Relaxed point defects in AuScO2 (R-3m)

Each is one defect in a periodic cell, named by the atoms that it adds and removes. Nearby atoms may have rearranged, and its site needn't be the most stable one. Unless it was free, the lattice is the bulk crystal's, which may come from another functional.

Cr in place of one Sc atom (Au16CrO32Sc15, charge +3, atomic moments summing to 1.8 μB), loosely relaxed in r2SCAN:
64
Lattice="6.4733 -3.7373 -6.0845 0 7.4747 -6.0845 6.4733 3.7373 6.0845" pbc="T T T"
O 6.473 3.736 -10.14
O 6.472 1.862 -8.119
O 4.85 4.668 -8.112
O 8.092 4.667 -8.111
Au 8.097 -0.917 -6.086
Au 6.475 1.949 -6.076
Au 1.635 4.647 -6.088
Au 4.926 4.626 -6.071
Au 8.02 4.626 -6.07
O 4.859 -0.912 -4.053
O 8.086 -0.914 -4.055
O 3.248 1.874 -4.054
O 9.696 1.874 -4.054
O 1.643 4.657 -4.056
O 11.304 4.659 -4.057
O 3.256 7.456 -4.055
O 6.473 7.456 -4.054
O 9.691 7.455 -4.055
O 6.47 2.003 -4.042
O 4.973 4.597 -4.042
O 7.968 4.596 -4.041
Sc 8.072 0.959 -3.051
Sc 1.619 6.536 -3.052
Sc 11.327 6.535 -3.051
Sc 6.473 -1.871 -3.045
Sc 1.618 0.933 -3.042
Sc 11.324 0.934 -3.039
Sc 4.87 0.96 -3.046
Sc 3.267 3.732 -3.044
Cr 6.472 3.733 -3.043
Sc 9.678 3.732 -3.048
Sc 4.873 6.507 -3.047
Sc 8.071 6.508 -3.046
Sc 3.233 9.339 -3.043
Sc 6.472 9.335 -3.045
Sc 9.708 9.339 -3.044
O 3.252 0.011 -2.036
O 6.47 0.011 -2.041
O 9.688 0.011 -2.036
O 1.64 2.808 -2.033
O 11.3 2.81 -2.031
O 4.978 2.872 -2.048
O 7.97 2.87 -2.049
O 6.473 5.462 -2.049
O 3.248 5.593 -2.04
O 9.696 5.593 -2.04
O 4.858 8.38 -2.036
O 8.085 8.378 -2.034
Au 3.25 0.002 -0.004
Au 6.468 0.002 -0.004
Au 9.689 0 -0.003
Au 8.014 2.85 -0.019
Au 11.311 2.826 0
Au 4.924 2.852 -0.018
Au 6.467 5.525 -0.016
Au 3.237 5.609 -0.004
Au 9.708 5.606 -0.004
Au 4.852 8.392 -0.005
O 4.85 2.799 2.025
O 8.094 2.799 2.022
O 6.471 5.605 2.027
Sc 6.472 7.469 3.04
O 6.47 3.73 4.046
Au 6.473 3.74 6.08

Cr in place of one Sc atom (Au16CrO32Sc15, charge +1, atomic moments summing to 1.7 μB), loosely relaxed in r2SCAN:
64
Lattice="6.4733 -3.7373 -6.0845 0 7.4747 -6.0845 6.4733 3.7373 6.0845" pbc="T T T"
O 6.473 3.733 -10.131
O 6.471 1.861 -8.126
O 4.85 4.665 -8.123
O 8.092 4.665 -8.125
Au 4.849 -0.92 -6.088
Au 8.097 -0.918 -6.087
Au 3.236 1.871 -6.085
Au 6.471 1.934 -6.077
Au 9.711 1.876 -6.085
Au 4.903 4.643 -6.075
Au 8.041 4.643 -6.076
Au 1.625 4.665 -6.089
O 4.858 -0.92 -4.048
O 8.086 -0.921 -4.047
O 3.248 1.872 -4.041
O 9.697 1.872 -4.042
O 6.47 1.98 -4.037
O 4.955 4.607 -4.038
O 7.986 4.607 -4.039
O 1.639 4.66 -4.049
O 11.307 4.66 -4.049
O 3.253 7.456 -4.047
O 6.473 7.457 -4.041
O 9.691 7.457 -4.048
Sc 8.069 0.958 -3.05
Sc 11.321 6.531 -3.05
Sc 6.471 -1.868 -3.047
Sc 1.621 0.933 -3.043
Sc 11.323 0.932 -3.042
Sc 4.872 0.958 -3.046
Sc 3.269 3.734 -3.045
Cr 6.472 3.733 -3.044
Sc 9.673 3.736 -3.046
Sc 1.623 6.529 -3.05
Sc 4.87 6.503 -3.043
Sc 8.074 6.503 -3.042
Sc 3.236 9.339 -3.045
Sc 6.471 9.337 -3.044
Sc 9.709 9.339 -3.046
O 4.956 2.857 -2.055
O 7.989 2.856 -2.054
O 6.472 5.485 -2.053
O 3.251 0.008 -2.044
O 6.471 0.007 -2.043
O 9.689 0.01 -2.045
O 1.636 2.804 -2.044
O 11.304 2.805 -2.045
O 3.246 5.594 -2.043
O 9.698 5.595 -2.044
O 4.857 8.384 -2.045
O 8.085 8.385 -2.046
Au 0.001 0.005 -0.001
Au 3.26 0 -0.003
Au 6.47 0.004 0
Au 9.682 0.004 -0.004
Au 4.903 2.839 -0.017
Au 8.039 2.836 -0.017
Au 6.472 5.548 -0.014
Au 4.847 8.401 -0.005
O 4.85 2.798 2.031
O 8.094 2.798 2.031
O 6.472 5.604 2.034
Sc 6.472 7.47 3.038
O 6.471 3.732 4.044

Cr in place of one Sc atom (Au16CrO32Sc15, charge -1, atomic moments summing to 3.5 μB), loosely relaxed in r2SCAN:
64
Lattice="6.4733 -3.7373 -6.0845 0 7.4747 -6.0845 6.4733 3.7373 6.0845" pbc="T T T"
O 6.471 3.736 -10.127
Sc 6.47 5.598 -9.119
O 6.472 1.87 -8.163
O 4.845 4.659 -8.124
O 8.095 4.656 -8.13
Au 6.473 1.807 -6.118
Au 3.239 1.867 -6.086
Au 1.631 4.671 -6.089
Au 4.877 4.654 -6.072
Au 8.083 4.659 -6.079
Au 11.324 4.674 -6.089
Au 6.475 7.467 -6.085
O 6.469 1.791 -4.095
O 4.855 -0.952 -4.042
O 8.086 -0.949 -4.041
O 3.24 1.868 -4.041
O 9.7 1.866 -4.04
O 1.635 4.658 -4.044
O 4.907 4.65 -4.032
O 8.041 4.659 -4.041
O 11.311 4.662 -4.044
O 3.249 7.467 -4.046
O 6.471 7.476 -4.046
O 9.697 7.468 -4.043
Sc 4.88 0.949 -3.064
Sc 8.057 0.951 -3.062
Cr 6.47 3.734 -3.053
Sc 9.654 3.738 -3.052
Sc 1.628 6.53 -3.06
Sc 11.316 6.532 -3.052
Sc 1.623 0.934 -3.039
Sc 11.316 0.935 -3.033
Sc 3.286 3.732 -3.039
Sc 4.881 6.513 -3.025
Sc 8.062 6.514 -3.024
Sc 9.707 9.34 -3.046
O 4.901 2.809 -2.056
O 8.03 2.819 -2.063
O 4.856 8.417 -2.052
O 8.084 8.419 -2.052
O 3.243 -0.002 -2.047
O 6.469 -0.012 -2.039
O 9.693 0 -2.044
O 1.632 2.805 -2.045
O 11.304 2.809 -2.047
O 3.24 5.601 -2.045
O 9.701 5.6 -2.046
O 6.471 5.664 -2
Au 0.005 0.005 -0.002
Au 3.252 0.002 -0.004
Au 9.702 0.002 -0.001
Au 1.628 2.81 -0.001
Au 4.871 2.811 -0.017
Au 8.069 2.817 -0.023
Au 11.321 2.809 -0.002
Au 3.241 5.605 0
Au 6.475 5.674 0.027
O 4.845 2.811 2.035
O 8.097 2.809 2.03
O 6.469 5.599 2.076
Sc 3.234 1.866 3.039
Sc 6.47 1.872 3.023
Sc 6.471 7.471 3.042
O 6.471 3.729 4.038

Cr in place of one Sc atom (Au16CrO32Sc15, charge +2, atomic moments summing to 0.8 μB), loosely relaxed in r2SCAN:
64
Lattice="6.4733 -3.7373 -6.0845 0 7.4747 -6.0845 6.4733 3.7373 6.0845" pbc="T T T"
O 6.473 3.735 -10.136
O 6.472 1.864 -8.122
O 4.851 4.665 -8.117
O 8.091 4.664 -8.117
Au 6.469 1.939 -6.077
Au 4.918 4.624 -6.073
Au 8.025 4.623 -6.073
Au 1.628 4.663 -6.088
Au 11.318 4.662 -6.089
O 3.248 1.874 -4.05
O 9.697 1.874 -4.052
O 11.305 4.66 -4.051
O 6.473 7.457 -4.051
O 9.688 7.457 -4.05
O 4.858 -0.917 -4.047
O 8.086 -0.917 -4.048
O 6.47 1.995 -4.042
O 4.966 4.602 -4.041
O 7.975 4.602 -4.04
O 1.642 4.66 -4.05
O 3.258 7.456 -4.05
Sc 4.868 0.96 -3.051
Sc 8.073 0.96 -3.054
Sc 1.622 6.532 -3.054
Sc 11.322 6.531 -3.053
Sc 6.473 -1.87 -3.05
Sc 1.624 0.939 -3.039
Sc 11.321 0.939 -3.037
Sc 3.266 3.731 -3.045
Cr 6.472 3.734 -3.043
Sc 9.678 3.734 -3.048
Sc 4.873 6.508 -3.042
Sc 8.072 6.509 -3.041
Sc 3.234 9.339 -3.044
Sc 6.472 9.335 -3.041
Sc 9.708 9.339 -3.045
O 3.255 0.01 -2.041
O 6.471 0.011 -2.044
O 9.686 0.012 -2.042
O 1.639 2.808 -2.038
O 11.301 2.808 -2.038
O 4.97 2.866 -2.048
O 7.976 2.865 -2.049
O 6.473 5.472 -2.048
O 3.248 5.593 -2.043
O 9.695 5.594 -2.044
O 4.857 8.385 -2.043
O 8.086 8.385 -2.04
Au 0.002 0.001 -0.004
Au 3.277 -0.002 -0.003
Au 6.472 0.001 -0.004
Au 9.665 -0.001 -0.004
Au 1.625 2.815 -0.001
Au 8.021 2.848 -0.017
Au 11.315 2.808 0
Au 4.917 2.85 -0.016
Au 6.472 5.531 -0.014
Au 3.236 5.608 -0.005
Au 9.707 5.605 -0.004
O 4.852 2.802 2.029
O 8.093 2.802 2.027
O 6.472 5.603 2.03
Sc 6.472 7.47 3.04
O 6.471 3.733 4.043

Cr in place of one Sc atom (Au32CrO64Sc31, atomic moments summing to 2.7 μB), relaxed in r2SCAN:
128
Lattice="-12.9465 0 0 -6.4733 -11.212 0 -6.4733 -3.7373 12.1689" pbc="T T T"
Au -16.177 -11.205 0
Au -9.717 -11.204 -0.001
Au -17.792 -8.408 0
Au -8.104 -8.408 0
Au -14.561 -2.812 -0.001
Au -11.332 -2.813 0
Au 0 0 0.002
O -19.42 -11.211 2.045
O -16.185 -11.212 2.044
O -12.946 -11.212 2.041
O -9.709 -11.211 2.043
O -17.803 -8.41 2.044
O -14.567 -8.41 2.035
O -11.325 -8.409 2.035
O -8.091 -8.409 2.044
O -16.184 -5.605 2.042
O -12.946 -5.602 2.036
O -9.708 -5.604 2.042
O -6.473 -5.606 2.042
O -14.564 -2.801 2.043
O -11.329 -2.801 2.044
O -8.092 -2.803 2.042
O -4.855 -2.802 2.042
Sc -21.037 -12.145 3.046
Sc -17.803 -12.145 3.047
Sc -19.42 -9.344 3.047
Sc -16.183 -9.343 3.042
Sc -12.946 -9.341 3.037
Sc -9.71 -9.343 3.042
Sc -14.563 -6.54 3.037
Sc -11.329 -6.54 3.038
Sc -8.092 -6.54 3.042
Sc -4.855 -6.54 3.042
Sc -12.947 -3.736 3.042
Sc -9.71 -3.737 3.042
Sc -6.473 -3.737 3.042
Sc -3.236 -3.737 3.042
Sc -8.092 -0.933 3.042
Sc -4.855 -0.933 3.042
O -17.799 -10.275 4.049
O -14.564 -10.276 4.04
O -11.329 -10.276 4.041
O -8.095 -10.275 4.049
O -16.181 -7.474 4.041
O -12.947 -7.474 4.039
O -9.711 -7.474 4.041
O -6.474 -7.473 4.043
O -14.564 -4.672 4.041
O -11.329 -4.672 4.041
O -8.092 -4.671 4.043
O -4.855 -4.671 4.043
O -12.947 -1.87 4.049
O -9.709 -1.868 4.042
O -6.473 -1.868 4.042
O -3.238 -1.868 4.042
Au -22.649 -13.077 6.087
Au -16.191 -13.077 6.087
Au -12.946 -13.078 6.087
Au -19.42 -13.042 6.1
Au -20.998 -10.303 6.101
Au -17.839 -10.3 6.101
Au -14.574 -10.279 6.084
Au -11.317 -10.28 6.085
Au -19.42 -7.484 6.088
Au -16.19 -7.483 6.085
Au -12.946 -7.475 6.082
Au -9.703 -7.484 6.086
Au -17.799 -4.672 6.088
Au -14.561 -4.663 6.085
Au -11.332 -4.663 6.086
Au -8.093 -4.673 6.088
O -22.648 -13.076 8.135
O -16.191 -13.076 8.135
O -12.946 -13.081 8.133
O -19.42 -12.979 8.145
O -20.952 -10.328 8.146
O -17.888 -10.328 8.145
O -14.581 -10.283 8.128
O -11.312 -10.284 8.128
O -19.42 -7.485 8.136
O -16.196 -7.486 8.128
O -12.946 -7.475 8.125
O -9.697 -7.486 8.129
O -17.801 -4.672 8.133
O -14.562 -4.654 8.128
O -11.332 -4.655 8.129
O -8.092 -4.672 8.133
Sc -24.27 -14.013 9.131
Sc -21.022 -13.985 9.127
Sc -17.818 -13.986 9.126
Sc -14.569 -14.013 9.131
Sc -22.624 -11.213 9.127
Cr -19.42 -11.212 9.127
Sc -16.216 -11.213 9.126
Sc -12.947 -11.212 9.127
Sc -21.022 -8.438 9.127
Sc -17.818 -8.438 9.127
Sc -14.569 -8.411 9.122
Sc -11.324 -8.412 9.123
Sc -19.42 -5.611 9.13
Sc -16.183 -5.606 9.127
Sc -12.947 -5.601 9.123
Sc -9.71 -5.606 9.127
O -20.951 -12.095 10.108
O -17.888 -12.096 10.108
O -14.582 -12.141 10.126
O -11.312 -12.141 10.126
O -19.42 -9.443 10.109
O -16.192 -9.349 10.117
O -12.947 -9.344 10.12
O -9.701 -9.349 10.118
O -17.805 -6.557 10.126
O -8.088 -6.557 10.125
O -14.565 -6.54 10.12
O -11.328 -6.54 10.12
O -16.17 -3.726 10.126
O -12.947 -3.726 10.117
O -9.723 -3.726 10.125
O -6.474 -3.738 10.128
Au -19.419 -14.94 12.165
Au -21.002 -12.126 12.153
Au -17.842 -12.123 12.153
Au -19.42 -9.387 12.153
Au -22.648 -9.347 12.166
Au -16.19 -9.348 12.165
Au -12.947 -9.346 12.166
Au -14.567 -6.54 12.166
Au -11.327 -6.539 12.166
